Crystal record: MgCd2Zn2Te5 (I-4m2)

MgCd2Zn2Te5 was built from MgCd2Hg2Te5 (I-4m2; itself a constructed crystal) by replacing Hg by Zn.

How was it computed?
We optimised the atoms and lattice with plane-wave r2SCAN in our DFT code, keeping the symmetry. We then ran the hybrid HSE06 (VASP) on the result. For comparison we relaxed it with PBEsol (our DFT code).

Computing times, on virtual CPUs of a shared AMD EPYC server
Method | k-points | One run
r2SCAN (our DFT code) | 5×5×5 | 93 s on 1 CPU
PBEsol (our DFT code) | 5×5×5 | 48 s on 1 CPU
mBJ (VASP) | 5×5×5 | not given
r2SCAN+SOC (our DFT code) | 5×5×5 | 89 s on 2 CPUs
HSE06 (VASP) | 3×3×3 | not given
HISS (our DFT code) | 4×4×4 | 69 s on 4 CPUs
One run is the wall time to compute the 10-atom cell from scratch, at fixed geometry with those k-points, plus any analysis of its bands, orbitals and charges, which differs between methods. Semilocal runs correct the energies, forces and stresses of HISS (our DFT code) for a coarse k-mesh, and a single run's time leaves them out.

Spin-orbit coupling is left out of the properties listed below, though the crystal holds Te.

Where are the atoms?
The crystal is tetragonal (I-4m2). Its primitive cell in extended XYZ format, in Å:
10
Lattice="0 -4.4885 0 -4.4885 0 0 2.2442 -2.2442 -15.9752" pbc="T T T"
Mg 0 0 0
Cd -2.244 -2.244 -3.357
Cd 0 -4.488 -12.618
Te 0 -2.244 -7.988
Te 0 -2.244 -14.332
Te 0 -2.244 -1.643
Te -2.244 -4.488 -10.905
Te -2.244 -4.488 -5.07
Zn -2.244 -2.244 -9.451
Zn 0 -4.488 -6.524

Mg has 4 Te at 2.78 Å; Zn has 4 Te at 2.67 to 2.68 Å; Cd has 4 Te at 2.82 Å.

What does the calculation predict?
Band gap (eV): r2SCAN gives 1.66, HSE06 gives 2.05, PBEsol gives 1.12
Formation energy (eV/atom): r2SCAN gives −0.651, PBEsol gives −0.465
Volume per atom (Å³): r2SCAN gives 32.18, PBEsol gives 31.40
Bulk modulus (GPa): PBEsol gives 43
Harmonic-mean electron mass (m_e): r2SCAN gives 0.123, PBEsol gives 0.091
Harmonic-mean hole mass (m_e): r2SCAN gives 0.28, PBEsol gives 0.22

In r2SCAN the gap is direct; the valence edge is mainly Te p; the conduction edge is mainly Te s, Cd s and Zn s.

What is known of its stability?
At 0 K, r2SCAN finds no imaginary vibration at the zone centre.